Crystal record: V4AlSn (I422)

V4AlSn was derived from Ta4AlGe (I422; itself a constructed crystal) by replacing Ge by Sn, then replacing Ta by V.

How was it computed?
Structure relaxed by r2SCAN in our DFT code. Relaxed separately: the hybrid HSE06 (our DFT code), PBEsol (our DFT code) and the machine-learned potential MACE-MPA-0.

Computing times, on virtual CPUs of a shared AMD EPYC server
Method | k-points | One run
r2SCAN (our DFT code) | 9×9×9 | 66 s on 1 CPU
PBEsol (our DFT code) | 9×9×9 | 38 s on 1 CPU
r2SCAN+SOC (our DFT code) | 9×9×9 | 1.9 min on 1 CPU
MS1 (VASP) | 9×9×9 | not given
HSE06 (our DFT code) | 7×7×7 | 72 s on 4 CPUs
MACE-MPA-0 | n/a | under 1 s on 1 CPU
One run is the wall time to compute the 6-atom cell from scratch, at fixed geometry with those k-points, plus any analysis of its bands, orbitals and charges, which differs between methods.

HSE06 tends to make a metal's bands too wide and its moments too large, so a GGA is often nearer to measurement. The density of states is a broadened average over interpolated bands, and can be 20% or more from the value at the Fermi level itself.

Where are the atoms?
data_V4AlSn
_symmetry_space_group_name_H-M 'I422'
_symmetry_Int_Tables_number 97
_cell_length_a 6.02
_cell_length_b 6.02
_cell_length_c 5.18
_cell_angle_alpha 90
_cell_angle_beta 90
_cell_angle_gamma 90
loop_
_atom_site_label
_atom_site_fract_x
_atom_site_fract_y
_atom_site_fract_z
Al1 0 0 0
Sn1 0 0 0.5
V1 0.3701 0.1299 0.25

What does the calculation predict?
Property | r2SCAN | HSE06 | PBEsol | MACE-MPA-0
Formation energy (eV/atom) | 0.170 | 0.133 | 0.175 | 0.215
Volume per atom (Å³) | 15.64 | 15.62 | 15.33 | 16.29
Bulk modulus (GPa) | 139 | 133 | 142 | n/a
Density of states at E_F (states/eV per atom) | 0.87 | 0.40 | 1.02 | n/a
Shear modulus (GPa) | 31 | 49 | 31 | n/a
Debye temperature from elasticity (K) | 301 | 374 | 300 | n/a

It has no band gap in r2SCAN, and the states at the Fermi level are mainly V d. It has none in HSE06 either.

What is known of its stability?
At 0 K, PBEsol finds no imaginary vibration at the zone centre, though MACE-MPA-0 finds it unstable, with imaginary vibration at the zone centre (down to 139i cm⁻¹). In r2SCAN it is unstable against its elements.